Relaxed surfaces of MnMgN2 (I-42d)

Miller indices refer to the conventional cell with roughly a = 4.7 Å, c = 8.6 Å. A slab's termination, or an adsorbate's site, needn't be the most stable one. Unless it was free, the lattice is the bulk crystal's, which may come from another functional.

A (112) slab (8 Mg, 8 Mn and 16 N atoms, net moment 4.9 μB), relaxed in r2SCAN with the first 16 atoms held:
32
Lattice="5.4702 0 0 0 6.4732 0 0 0 22.8951" pbc="T T F"
Mg 4.334 1.624 9.774
Mg 1.599 3.231 9.774
Mn 4.334 4.858 9.782
Mn 1.599 6.47 9.782
N 2.572 4.998 10.324
N 5.307 6.331 10.324
N 2.404 1.474 10.522
N 5.139 3.381 10.522
Mn 2.384 1.628 12.373
Mn 5.12 3.226 12.373
Mg 2.374 4.856 12.392
Mg 5.109 6.472 12.392
N 0.618 1.764 12.912
N 3.353 3.091 12.912
N 3.178 0.139 13.172
N 0.443 4.716 13.172
Mg 3.507 0.013 7.275
Mn 0.783 1.604 7.301
Mn 3.518 3.251 7.301
Mg 0.772 4.842 7.275
N 4.458 1.708 7.643
N 1.723 3.147 7.643
N 1.618 0.067 7.84
N 4.353 4.788 7.84
Mn 3.213 0.007 14.983
Mn 0.478 4.848 14.983
Mg 0.431 1.57 15.109
Mg 3.166 3.285 15.109
N 4.219 5.073 15.383
N 1.484 6.255 15.383
N 3.88 1.409 15.549
N 1.145 3.446 15.549

A (110) slab (16 Mg, 16 Mn and 32 N atoms), relaxed in r2SCAN:
64
Lattice="5.4702 0 0 2.2838 10.4259 0 0 0 25.9333" pbc="T T F"
N 2.228 4.686 7.229
N 6.105 9.898 7.229
N 5.612 1.791 7.397
Mg 1.931 2.722 7.365
N 4.019 7.004 7.397
Mg 5.808 7.935 7.365
Mn 5.281 0.124 7.659
Mn 3.687 5.337 7.659
N 4.724 4.365 8.779
N 3.131 9.578 8.779
Mg 2.731 0.006 8.913
Mn 4.723 2.506 8.861
Mg 6.608 5.219 8.913
Mn 3.129 7.719 8.861
N 2.867 2.082 9.1
N 6.743 7.295 9.1
N 5.685 2.051 10.408
N 4.092 7.264 10.408
Mn 1.929 2.597 10.531
Mg 3.858 5.175 10.498
Mn 5.806 7.81 10.531
Mg 7.735 10.388 10.498
N 1.927 4.393 10.69
N 5.804 9.606 10.69
N 2.728 1.863 12.009
N 6.605 7.075 12.009
Mg 4.672 2.606 12.15
Mn 6.58 5.204 12.168
Mg 3.079 7.819 12.15
Mn 4.987 10.417 12.168
N 4.82 4.68 12.291
N 3.227 9.893 12.291
N 2.085 4.68 13.642
N 5.962 9.893 13.642
Mg 1.937 2.606 13.783
Mn 3.845 5.204 13.765
Mg 5.814 7.819 13.783
Mn 7.722 10.417 13.765
N 5.463 1.863 13.924
N 3.87 7.075 13.924
N 4.662 4.393 15.243
N 3.069 9.606 15.243
Mn 4.664 2.597 15.402
Mg 6.593 5.175 15.435
Mn 3.071 7.81 15.402
Mg 5 10.388 15.435
N 2.95 2.051 15.525
N 6.827 7.264 15.525
N 5.602 2.082 16.834
N 4.008 7.295 16.834
Mg 5.466 0.006 17.02
Mg 3.873 5.219 17.02
Mn 1.988 2.506 17.072
Mn 5.864 7.719 17.072
N 1.989 4.365 17.154
N 5.866 9.578 17.154
Mn 2.546 0.124 18.274
Mn 6.423 5.337 18.274
N 2.877 1.791 18.537
N 6.754 7.004 18.537
Mg 4.666 2.722 18.569
Mg 3.072 7.935 18.569
N 4.963 4.686 18.704
N 3.37 9.898 18.704
